Relaxed structures from a DFT study of a C vacancy near the interface of SiO2 on the polar faces of 4H-SiC

They can include metastable forms and reference structures, such as a clean host or a free molecule. Learned potentials proposed many of the starting structures, and made any amorphous part.

A periodic cell (C90H8O63Si120, charge -4), relaxed in r2SCAN:
281
Lattice="11.0972 0 0 -0.4268 11.089 0 -0.8096 0.6209 25.9901" pbc="T T T"
C 4.1 4.554 0.511
C 6.121 6.855 0.608
C 7.962 1.029 0.723
C 4.95 1.627 0.652
C 8.298 9.02 0.688
C 5.24 9.766 0.736
C 2.315 10.636 0.733
C 10.861 0.115 0.755
C 1.891 2.405 0.775
C 10.04 3.061 0.786
C 7.062 3.89 0.773
C 1.052 5.338 0.768
C 9.216 6.085 0.822
C 0.288 8.299 0.809
Si 4.282 7.959 1.04
Si 3.644 2.883 1.241
Si 2.909 5.88 1.242
Si 6.973 10.264 1.24
Si 6.607 2.177 1.337
Si 5.755 5.151 1.255
Si 7.792 7.316 1.307
Si 4.047 11.026 1.342
Si 1.463 0.683 1.375
Si 0.639 3.61 1.398
Si 8.758 4.33 1.384
Si -0.175 6.608 1.441
Si 2.046 8.874 1.399
Si 10.024 9.487 1.365
Si 9.633 1.36 1.481
C 6.59 2.148 3.226
C 3.614 2.888 3.174
C 5.719 5.113 3.177
C 2.739 5.807 3.201
C 7.848 7.313 3.205
C 4.803 8.05 3.186
C 9.988 9.519 3.249
C 7.007 10.294 3.166
C 4.021 11.026 3.233
C 1.457 0.667 3.261
C 9.59 1.38 3.318
C 0.611 3.606 3.274
C 8.733 4.355 3.258
C -0.226 6.577 3.295
C 1.87 8.83 3.296
Si 6.155 0.417 3.841
Si 5.304 3.391 3.828
Si 2.332 4.114 3.847
Si 7.42 5.595 3.836
Si 4.435 6.353 3.82
Si 6.512 8.542 3.77
Si 3.179 1.167 3.853
Si 0.198 1.891 3.915
Si 8.29 2.628 3.88
Si 10.441 4.848 3.89
Si 1.495 7.075 3.864
Si 9.556 7.801 3.868
Si 3.598 9.281 3.862
Si 0.599 10.027 3.894
Si 8.697 10.736 3.874
C 6.155 0.413 5.743
C 5.303 3.375 5.742
C 7.429 5.59 5.736
C 4.444 6.328 5.744
C 6.568 8.556 5.712
C 3.171 1.163 5.763
C 0.182 1.893 5.796
C 8.286 2.627 5.763
C 2.327 4.106 5.758
C 10.431 4.846 5.772
C 1.479 7.07 5.762
C 9.566 7.802 5.761
C 3.593 9.301 5.772
C 0.596 10.034 5.792
C 8.704 10.749 5.765
Si 1.466 0.667 6.409
Si 9.561 1.388 6.385
Si 6.576 2.131 6.374
Si 3.603 2.883 6.391
Si 0.625 3.623 6.393
Si 8.713 4.358 6.363
Si 5.719 5.107 6.365
Si 2.75 5.836 6.386
Si -0.23 6.576 6.375
Si 7.842 7.325 6.351
Si 4.87 8.059 6.366
Si 1.895 8.798 6.389
Si 9.989 9.528 6.395
Si 6.994 10.265 6.377
Si 4.026 11.014 6.387
C 8.717 4.356 8.244
C 7.849 7.328 8.239
C 1.47 0.671 8.299
C 9.564 1.392 8.264
C 6.572 2.125 8.264
C 3.605 2.885 8.291
C 0.627 3.626 8.273
C 5.721 5.107 8.255
C 2.746 5.84 8.288
C -0.229 6.581 8.256
C 4.876 8.061 8.274
C 1.895 8.797 8.284
C 9.993 9.534 8.281
C 7 10.276 8.28
C 4.026 11.02 8.288
Si 9.147 6.107 8.843
Si 7.862 0.914 8.922
Si 4.872 1.649 8.946
Si 1.901 2.401 8.933
Si 10.019 3.113 8.87
Si 6.989 3.857 8.856
Si 4.024 4.61 8.925
Si 1.039 5.347 8.922
Si 6.154 6.83 8.899
Si 3.177 7.565 8.921
Si 0.186 8.305 8.907
Si 8.281 9.046 8.905
Si 5.298 9.782 8.922
Si 2.322 10.524 8.922
Si -0.675 11.263 8.912
C 10.031 3.108 10.735
C 6.987 3.854 10.711
C 9.148 6.112 10.697
C 7.87 0.928 10.839
C 1.904 2.414 10.833
C 4.025 4.616 10.826
C 1.038 5.347 10.835
C 6.161 6.83 10.801
C 3.183 7.572 10.833
C 0.189 8.301 10.793
C 8.284 9.055 10.796
C 5.302 9.787 10.834
C 2.32 10.527 10.814
C -0.674 11.272 10.797
C 4.874 1.646 10.866
Si 8.72 4.36 11.173
Si 1.461 0.68 11.415
Si 5.765 5.081 11.415
Si -0.283 6.571 11.42
Si 7.888 7.302 11.413
Si 1.885 8.803 11.426
Si 10.004 9.54 11.402
Si 7.016 10.284 11.446
Si 9.592 1.436 11.47
Si 6.59 2.18 11.473
Si 3.604 2.902 11.503
Si 0.586 3.616 11.478
Si 2.752 5.843 11.458
Si 4.896 8.058 11.47
Si 4.012 11.002 11.48
C 8.723 4.342 12.908
C 1.476 0.666 13.279
C 5.8 5.074 13.29
C -0.297 6.538 13.313
C 7.896 7.277 13.302
C 1.87 8.788 13.311
C 10.008 9.569 13.279
C 7.015 10.279 13.346
C 9.584 1.453 13.432
C 6.607 2.175 13.401
C 0.558 3.621 13.423
C 2.769 5.854 13.372
C 4.911 8.051 13.423
C 4.017 10.976 13.412
C 3.568 2.915 13.47
Si 9.588 7.82 13.832
Si 5.333 3.408 13.943
Si 10.202 4.801 13.931
Si 7.611 5.457 13.892
Si 4.542 6.291 13.927
Si 1.401 7.061 13.91
Si 0.609 10.041 13.89
Si 8.726 10.79 13.94
Si 6.168 0.432 13.97
Si 3.156 1.145 13.959
Si 0.219 1.871 13.974
Si 8.348 2.858 13.97
Si 2.238 4.184 14.045
Si 6.66 8.52 13.977
Si 3.552 9.213 14.03
C 8.726 4.403 15.23
H 1.252 7.132 15.36
O 9.539 7.956 15.483
O 0.671 10.201 15.55
O 6.041 0.422 15.597
O 2.957 1.02 15.603
O 5.47 3.608 15.604
O 4.728 6.157 15.576
O 6.982 8.58 15.626
O 8.736 10.528 15.583
O 0.42 1.651 15.661
O 2.046 4.448 15.686
O 3.329 8.948 15.667
Si 8.491 9.011 16.13
Si 1.525 0.544 16.213
H 8.716 4.447 16.317
Si 5.182 4.908 16.511
H 10.362 1.734 17.025
Si 6.198 0.753 17.145
Si 2.417 5.128 17.105
O 2.44 6.748 17.13
Si 3.09 8.238 17.11
O 7.41 1.795 17.357
O 3.899 4.583 17.46
O 6.279 5.276 17.649
O 4.854 1.463 17.736
O 8.763 8.962 17.708
O 4.56 8.161 17.782
O 1.227 11.5 17.824
O 10.005 1.547 17.909
O 6.061 10.42 17.889
O 2.121 9.104 18.088
O 1.507 4.585 18.336
Si 8.602 2.146 18.385
O 8.713 3.765 18.56
Si 5.576 9.066 18.636
O 8.942 6.486 18.717
Si 8.405 8.003 18.95
Si 1.491 10.331 18.939
Si 4.544 2.218 19.138
O 6.792 8.092 19.071
Si 5.866 5.041 19.235
O 2.98 2.595 19.294
O 5.478 3.485 19.42
Si 8.684 5.082 19.5
O 0.076 10.015 19.648
Si 1.877 3.71 19.66
H 4.822 5.942 19.712
O 8.2 1.414 19.774
O 4.819 9.536 19.969
O 7.203 5.241 20.135
O 0.508 3.016 20.187
O 2.506 10.691 20.173
O 4.982 1.158 20.266
O 9.079 8.589 20.286
O 9.779 4.885 20.665
Si 4.065 10.767 20.671
Si -0.963 9.682 20.845
O 2.437 4.642 20.886
Si 8.687 1.151 21.29
Si -0.525 3.618 21.301
O 9.285 10.978 21.328
O 9.524 2.477 21.718
O 1.131 6.715 21.785
O -0.15 9.032 22.078
O 7.358 0.936 22.2
Si 1.673 5.242 22.202
O 4.559 10.676 22.198
O 0.408 4.228 22.486
Si 0.345 7.688 22.834
Si 5.641 11.511 23.086
O 10.103 6.848 23.263
O 2.526 5.421 23.543
O 5.212 1.531 23.844
O 4.159 8.347 23.951
O 8.936 4.483 24.094
O 1.353 8.004 24.054
O 4.224 3.707 24.223
O 5.038 6.029 24.241
O 6.79 8.224 24.243
O 2.462 10.249 24.2
O 9.786 2.041 24.31
O 8.752 10.382 24.321
O 6.215 10.631 24.282
O 0.029 11.268 24.307
O 2.609 1.678 24.369
Si 9.687 5.901 24.508
Si 3.707 5.158 24.641
Si 5.36 7.551 24.75
Si 2.738 8.705 24.71
Si 4.092 2.22 24.773
Si 7.37 9.65 24.834
Si 1.535 11.363 24.886
Si 9.666 11.635 24.892
Si 8.834 3.142 25.054
O 7.468 2.168 25.304
O -0.002 5.692 25.317
O 8.617 6.765 25.36
H 4.435 10.522 25.641
H 1.003 3.035 25.67
H 6.282 4.503 25.668
H -0.532 8.861 25.705

A periodic cell (C90H8O63Si120, charge -4), relaxed in r2SCAN:
281
Lattice="11.0972 0 0 -0.4268 11.089 0 -0.8096 0.6209 25.9901" pbc="T T T"
C 4.106 4.649 0.454
C 4.928 1.6 0.646
C 7.967 1.005 0.749
C 1.052 5.379 0.673
C 6.25 6.799 0.676
C 8.254 9.016 0.702
C 10.851 0.108 0.772
C 1.911 2.368 0.75
C 10.055 3.051 0.78
C 7.06 3.851 0.785
C 9.21 6.037 0.821
C 0.1 8.303 0.823
C 5.254 9.715 0.801
C 2.298 10.486 0.823
Si 2.904 6.44 0.869
Si 3.638 2.952 1.214
Si 6.596 2.147 1.342
Si 0.678 3.642 1.349
Si 5.742 5.099 1.27
Si 7.882 7.292 1.349
Si 6.991 10.27 1.277
Si 1.472 0.639 1.391
Si 8.758 4.298 1.389
Si -0.197 6.576 1.418
Si 4.86 7.906 1.375
Si 1.854 8.67 1.41
Si 9.953 9.504 1.391
Si 4.016 10.983 1.373
Si 9.645 1.365 1.497
C 6.595 2.142 3.235
C 3.624 2.912 3.156
C 0.638 3.629 3.243
C 5.731 5.109 3.191
C 2.764 5.895 3.198
C 7.886 7.315 3.238
C 7.031 10.304 3.199
C 1.467 0.676 3.27
C 9.609 1.394 3.332
C 8.744 4.351 3.263
C -0.213 6.575 3.287
C 4.907 8.062 3.274
C 1.88 8.811 3.306
C 9.991 9.528 3.274
C 4.033 11.028 3.252
Si 3.187 1.189 3.85
Si 5.31 3.392 3.834
Si 2.36 4.182 3.797
Si 7.436 5.591 3.849
Si 4.436 6.338 3.843
Si 6.167 0.422 3.864
Si 0.222 1.918 3.91
Si 8.299 2.631 3.887
Si 10.459 4.852 3.883
Si 1.513 7.065 3.883
Si 9.59 7.799 3.889
Si 6.596 8.563 3.854
Si 3.605 9.288 3.873
Si 0.616 10.033 3.898
Si 8.723 10.756 3.902
C 5.315 3.381 5.747
C 2.343 4.124 5.74
C 7.444 5.595 5.748
C 6.168 0.417 5.76
C 3.184 1.173 5.762
C 0.199 1.908 5.795
C 8.295 2.633 5.771
C 10.445 4.852 5.771
C 4.466 6.34 5.763
C 1.48 7.078 5.785
C 9.585 7.807 5.78
C 6.602 8.567 5.759
C 3.608 9.299 5.775
C 0.611 10.042 5.797
C 8.72 10.762 5.786
Si 1.478 0.678 6.409
Si 9.579 1.402 6.393
Si 6.585 2.139 6.385
Si 3.609 2.898 6.387
Si 0.645 3.636 6.388
Si 8.729 4.363 6.37
Si 5.733 5.113 6.377
Si 2.761 5.846 6.386
Si -0.217 6.579 6.39
Si 7.867 7.325 6.377
Si 4.89 8.063 6.386
Si 1.902 8.799 6.399
Si 10.005 9.536 6.408
Si 7.014 10.281 6.406
Si 4.035 11.022 6.391
C 1.478 0.677 8.3
C 9.575 1.401 8.271
C 6.581 2.131 8.273
C 3.612 2.892 8.291
C 0.638 3.634 8.274
C 8.726 4.361 8.251
C 5.731 5.111 8.265
C 2.756 5.846 8.293
C -0.222 6.583 8.27
C 7.861 7.33 8.258
C 4.886 8.068 8.287
C 1.904 8.804 8.292
C 10.002 9.54 8.291
C 7.011 10.286 8.3
C 4.033 11.025 8.291
Si 7.872 0.924 8.934
Si 4.878 1.655 8.949
Si 1.91 2.408 8.934
Si 10.03 3.121 8.875
Si 6.998 3.862 8.866
Si 4.031 4.614 8.93
Si 1.05 5.351 8.929
Si 9.156 6.107 8.857
Si 6.162 6.832 8.911
Si 3.184 7.57 8.928
Si 0.194 8.308 8.915
Si 8.291 9.05 8.917
Si 5.305 9.789 8.933
Si 2.328 10.53 8.927
Si -0.666 11.269 8.917
C 10.035 3.112 10.741
C 6.99 3.857 10.721
C 9.151 6.112 10.708
C 7.874 0.934 10.848
C 1.907 2.416 10.835
C 4.028 4.619 10.831
C 1.042 5.35 10.841
C 6.163 6.833 10.81
C 3.185 7.574 10.839
C 0.191 8.303 10.799
C 8.287 9.058 10.805
C 5.304 9.79 10.842
C 2.322 10.53 10.818
C -0.671 11.276 10.802
C 4.876 1.648 10.869
Si 8.723 4.361 11.184
Si 1.464 0.684 11.418
Si 5.767 5.082 11.425
Si -0.28 6.572 11.426
Si 7.891 7.303 11.419
Si 1.887 8.806 11.43
Si 10.007 9.543 11.407
Si 9.594 1.44 11.475
Si 6.591 2.185 11.483
Si 3.607 2.905 11.506
Si 0.589 3.619 11.481
Si 2.754 5.845 11.464
Si 4.896 8.061 11.476
Si 7.018 10.289 11.451
Si 4.013 11.005 11.486
C 8.722 4.344 12.918
C 1.475 0.671 13.282
C 5.8 5.077 13.3
C -0.297 6.54 13.318
C 7.896 7.28 13.304
C 1.867 8.791 13.313
C 10.008 9.573 13.283
C 7.013 10.282 13.348
C 9.584 1.456 13.436
C 6.605 2.176 13.414
C 0.557 3.623 13.423
C 2.768 5.857 13.378
C 4.907 8.052 13.428
C 4.014 10.978 13.418
C 3.567 2.917 13.472
Si 9.587 7.823 13.831
Si 5.33 3.411 13.949
Si 10.203 4.803 13.939
Si 7.61 5.461 13.902
Si 4.54 6.292 13.938
Si 1.399 7.065 13.912
Si 0.607 10.045 13.892
Si 8.724 10.793 13.941
Si 6.165 0.431 13.976
Si 3.154 1.149 13.962
Si 0.217 1.875 13.978
Si 8.348 2.86 13.98
Si 2.236 4.185 14.044
Si 6.654 8.521 13.972
Si 3.546 9.214 14.035
C 8.73 4.407 15.24
H 1.246 7.14 15.361
O 9.531 7.959 15.482
O 6.032 0.399 15.604
O 2.952 1.027 15.605
O 5.454 3.608 15.611
O 4.717 6.159 15.589
O 6.964 8.579 15.619
O 0.667 10.207 15.551
O 8.726 10.528 15.584
O 0.412 1.657 15.665
O 2.036 4.441 15.682
O 3.311 8.941 15.671
Si 8.472 9.008 16.117
Si 1.519 0.551 16.213
H 8.722 4.452 16.327
Si 5.163 4.905 16.522
H 10.343 1.717 17.038
Si 2.392 5.117 17.105
O 2.403 6.736 17.131
Si 3.035 8.234 17.109
Si 6.177 0.737 17.15
O 7.39 1.78 17.351
O 3.876 4.583 17.468
O 4.835 1.451 17.737
O 6.257 5.262 17.666
O 8.713 8.943 17.695
O 4.481 8.176 17.823
O 1.215 11.51 17.824
O 9.978 1.527 17.918
O 6.019 10.409 17.912
O 2.042 9.092 18.068
O 1.474 4.56 18.324
Si 8.577 2.141 18.38
O 8.695 3.759 18.548
O 8.909 6.47 18.728
Si 5.522 9.06 18.662
Si 8.329 7.976 18.918
Si 1.442 10.325 18.927
O 6.719 8.04 19.034
Si 4.513 2.199 19.137
O 2.946 2.562 19.268
Si 5.842 5.02 19.251
O 5.443 3.466 19.431
Si 8.664 5.061 19.51
Si 1.848 3.679 19.643
O 0.008 10.028 19.604
H 4.804 5.923 19.734
O 8.153 1.432 19.775
O 4.817 9.533 20.029
O 7.183 5.209 20.148
O 0.481 2.988 20.179
O 8.951 8.623 20.243
O 2.464 10.65 20.171
O 4.933 1.139 20.273
O 9.762 4.853 20.669
Si 4.014 10.757 20.698
Si 10.037 9.689 20.772
O 2.435 4.598 20.864
Si 8.644 1.157 21.285
Si -0.537 3.59 21.309
O 9.242 10.99 21.305
O 0.946 6.588 21.622
O 9.493 2.467 21.731
O -0.295 8.953 21.971
O 7.319 0.907 22.19
Si 1.653 5.221 22.159
O 4.46 10.71 22.252
O 0.426 4.165 22.494
Si 0.104 7.545 22.637
O 9.869 6.734 23.124
Si 5.601 11.536 23.094
O 2.571 5.553 23.435
O 5.276 1.648 23.829
O 1.097 7.842 23.829
O 8.837 4.415 24.081
O 3.869 3.611 24.164
O 3.953 8.079 24.224
O 6.671 8.239 24.246
O 9.809 2.005 24.316
O 5.121 5.893 24.271
O 8.681 10.381 24.331
O 6.135 10.639 24.301
O 2.725 1.294 24.351
O 0.014 11.153 24.368
Si 9.561 5.858 24.456
Si 3.675 5.139 24.607
O 2.322 9.81 24.585
Si 4.048 2.142 24.761
Si 5.337 7.437 24.805
Si 2.379 8.178 24.786
Si 7.294 9.654 24.846
Si 9.652 11.594 24.91
Si 1.512 11.115 24.991
Si 8.836 3.095 25.061
O -0.116 5.679 25.233
O 7.494 2.097 25.333
O 8.511 6.723 25.343
H 1.021 2.989 25.644
H 6.278 4.473 25.68
H -0.666 8.875 25.719
H 4.394 10.335 25.7

A periodic cell (C90H8O63Si120, charge -3, net moment 1 μB), relaxed in r2SCAN:
281
Lattice="11.0972 0 0 -0.4268 11.089 0 -0.8096 0.6209 25.9901" pbc="T T T"
C 4.1 4.661 0.453
C 4.922 1.607 0.648
C 7.962 1.01 0.749
C 1.906 2.374 0.749
C 1.05 5.387 0.671
C 6.246 6.805 0.673
C 8.249 9.021 0.702
C 10.846 0.114 0.771
C 10.05 3.057 0.783
C 7.055 3.856 0.787
C 9.206 6.043 0.823
C 0.093 8.308 0.825
C 5.247 9.718 0.802
C 2.294 10.489 0.823
Si 2.903 6.451 0.85
Si 3.631 2.96 1.209
Si 6.591 2.151 1.34
Si 0.674 3.649 1.346
Si 5.738 5.106 1.264
Si 7.878 7.297 1.345
Si 6.986 10.275 1.274
Si 1.467 0.645 1.385
Si 8.754 4.303 1.389
Si -0.2 6.58 1.417
Si 4.86 7.907 1.371
Si 1.846 8.674 1.406
Si 9.947 9.511 1.386
Si 4.011 10.989 1.37
Si 9.64 1.37 1.495
C 6.591 2.147 3.237
C 3.619 2.917 3.157
C 0.634 3.635 3.246
C 5.727 5.115 3.191
C 2.758 5.896 3.214
C 7.881 7.319 3.239
C 7.026 10.31 3.201
C 1.463 0.681 3.268
C 9.604 1.398 3.335
C 8.74 4.356 3.268
C -0.217 6.579 3.29
C 4.903 8.066 3.275
C 1.877 8.815 3.306
C 9.987 9.533 3.273
C 4.029 11.032 3.253
Si 3.183 1.194 3.844
Si 5.306 3.398 3.83
Si 2.355 4.186 3.797
Si 7.433 5.595 3.846
Si 4.431 6.341 3.84
Si 6.593 8.568 3.849
Si 6.162 0.428 3.86
Si 0.218 1.923 3.907
Si 8.295 2.637 3.887
Si 10.455 4.856 3.882
Si 1.509 7.069 3.881
Si 9.586 7.804 3.885
Si 3.601 9.293 3.869
Si 0.613 10.037 3.892
Si 8.719 10.761 3.899
C 5.311 3.387 5.747
C 2.338 4.127 5.746
C 6.166 0.424 5.763
C 3.181 1.179 5.759
C 0.196 1.913 5.795
C 8.292 2.639 5.777
C 10.44 4.857 5.776
C 7.442 5.6 5.753
C 4.465 6.345 5.765
C 1.475 7.084 5.79
C 9.582 7.815 5.779
C 6.599 8.572 5.759
C 3.604 9.306 5.777
C 0.609 10.047 5.793
C 8.719 10.769 5.789
Si 1.476 0.681 6.399
Si 9.578 1.41 6.391
Si 6.58 2.148 6.381
Si 3.606 2.901 6.38
Si 0.638 3.639 6.387
Si 8.726 4.369 6.378
Si 5.73 5.115 6.373
Si 2.759 5.851 6.38
Si -0.224 6.586 6.388
Si 7.867 7.33 6.373
Si 4.886 8.069 6.377
Si 1.896 8.806 6.397
Si 10.005 9.541 6.401
Si 7.012 10.286 6.399
Si 4.03 11.031 6.389
C 1.475 0.681 8.293
C 9.574 1.408 8.275
C 6.579 2.142 8.274
C 3.611 2.891 8.287
C 0.631 3.636 8.278
C 8.724 4.366 8.265
C 5.728 5.112 8.266
C 2.751 5.85 8.288
C -0.231 6.585 8.271
C 7.861 7.335 8.258
C 4.881 8.075 8.277
C 1.897 8.808 8.295
C 10.005 9.543 8.289
C 7.008 10.293 8.293
C 4.029 11.033 8.295
Si 7.868 0.93 8.924
Si 4.882 1.663 8.947
Si 1.907 2.408 8.923
Si 10.022 3.128 8.889
Si 6.999 3.868 8.873
Si 4.023 4.615 8.916
Si 1.044 5.357 8.92
Si 9.152 6.109 8.866
Si 6.156 6.839 8.896
Si 3.18 7.574 8.918
Si 0.188 8.304 8.914
Si 8.291 9.058 8.904
Si 5.302 9.794 8.924
Si 2.325 10.533 8.92
Si -0.666 11.274 8.909
C 6.987 3.862 10.737
C 9.144 6.115 10.725
C 7.871 0.934 10.832
C 1.906 2.408 10.824
C 10.023 3.121 10.768
C 4.017 4.614 10.816
C 1.039 5.351 10.827
C 6.15 6.843 10.789
C 3.181 7.576 10.826
C 0.181 8.293 10.81
C 8.288 9.065 10.79
C 5.3 9.795 10.831
C 2.321 10.531 10.812
C -0.668 11.277 10.796
C 4.884 1.661 10.885
Si 8.707 4.376 11.26
Si 1.465 0.682 11.417
Si 5.743 5.105 11.394
Si -0.272 6.554 11.438
Si 7.865 7.323 11.392
Si 1.886 8.805 11.425
Si 10.005 9.548 11.401
Si 7.012 10.294 11.44
Si 9.584 1.421 11.461
Si 6.614 2.175 11.493
Si 3.595 2.908 11.501
Si 0.611 3.624 11.46
Si 2.748 5.85 11.454
Si 4.888 8.07 11.464
Si 4.016 11.008 11.485
C 8.675 4.397 13.017
C 5.74 5.102 13.242
C 1.468 0.681 13.276
C -0.3 6.514 13.348
C 7.87 7.338 13.253
C 1.866 8.802 13.301
C 10.009 9.548 13.273
C 7.004 10.301 13.327
C 9.591 1.417 13.389
C 6.639 2.185 13.436
C 0.602 3.617 13.364
C 2.755 5.872 13.36
C 4.895 8.069 13.408
C 4.011 10.987 13.408
C 3.588 2.923 13.464
Si 7.504 5.557 13.888
Si 4.513 6.31 13.916
Si 1.397 7.078 13.905
Si 9.571 7.803 13.854
Si 6.638 8.556 13.948
Si 0.606 10.049 13.886
Si 8.726 10.776 13.914
Si 6.161 0.444 13.972
Si 3.154 1.154 13.96
Si 0.202 1.894 13.999
Si 8.448 2.849 14.012
Si 5.354 3.43 13.964
Si 2.248 4.192 14.02
Si 10.233 4.711 13.965
Si 3.54 9.226 14.034
C 9.342 3.824 15.336
H 1.267 7.17 15.354
O 9.502 7.956 15.487
O 0.669 10.203 15.54
O 6.038 0.395 15.594
O 2.959 1.024 15.597
O 5.486 3.639 15.603
O 1.991 4.475 15.647
O 4.726 6.183 15.556
O 6.942 8.595 15.59
O 8.716 10.53 15.558
O 0.428 1.647 15.66
O 3.31 8.948 15.662
Si 8.444 9.018 16.114
Si 1.529 0.543 16.213
H 9.65 3.62 16.35
Si 5.184 4.945 16.508
Si 6.18 0.734 17.147
H 10.34 1.715 17.07
Si 2.388 5.124 17.081
O 2.403 6.744 17.108
Si 3.034 8.241 17.107
O 7.402 1.767 17.331
O 3.874 4.586 17.409
O 4.84 1.452 17.724
O 6.245 5.311 17.669
O 8.682 8.956 17.688
O 4.48 8.179 17.816
O 1.22 11.509 17.819
O 9.974 1.517 17.946
O 6.018 10.403 17.9
O 2.04 9.097 18.062
O 1.479 4.565 18.302
Si 8.566 2.143 18.385
O 8.676 3.758 18.549
O 8.905 6.48 18.718
Si 5.517 9.062 18.664
Si 8.32 7.98 18.915
Si 1.442 10.327 18.93
O 6.71 8.04 19.04
Si 4.516 2.209 19.122
O 2.95 2.578 19.249
Si 5.84 5.038 19.251
O 5.448 3.477 19.397
Si 8.658 5.069 19.497
Si 1.849 3.69 19.629
O 0.007 10.031 19.601
H 4.787 5.92 19.742
O 8.125 1.435 19.775
O 4.812 9.545 20.025
O 7.181 5.223 20.145
O 0.483 2.999 20.164
O 8.947 8.633 20.233
O 2.462 10.659 20.17
O 4.931 1.153 20.263
O 9.763 4.863 20.652
Si 4.013 10.771 20.694
O 2.432 4.613 20.848
Si 10.031 9.698 20.766
Si 8.637 1.166 21.28
Si -0.538 3.599 21.292
O 9.237 11 21.297
O 0.943 6.601 21.616
O 9.492 2.476 21.717
O -0.306 8.963 21.97
Si 1.649 5.23 22.146
O 7.321 0.918 22.2
O 4.458 10.727 22.248
O 0.423 4.174 22.48
Si 0.098 7.554 22.631
O 9.867 6.74 23.124
Si 5.6 11.546 23.095
O 2.567 5.562 23.427
O 5.276 1.656 23.836
O 1.088 7.851 23.826
O 8.831 4.423 24.085
O 3.861 3.618 24.168
O 3.952 8.086 24.217
O 6.67 8.242 24.246
O 9.805 2.012 24.314
O 5.117 5.897 24.272
O 8.677 10.387 24.332
O 6.127 10.645 24.305
O 2.72 1.301 24.355
O 0.009 11.157 24.37
Si 9.558 5.865 24.454
Si 3.668 5.147 24.598
O 2.322 9.818 24.583
Si 4.044 2.149 24.76
Si 5.335 7.442 24.798
Si 2.378 8.187 24.768
Si 7.289 9.66 24.841
Si 9.647 11.601 24.905
Si 1.508 11.12 24.988
Si 8.832 3.101 25.058
O -0.12 5.681 25.237
O 7.492 2.1 25.337
O 8.51 6.73 25.347
H 1.016 2.996 25.643
H 6.274 4.477 25.681
H -0.672 8.879 25.72
H 4.389 10.339 25.701
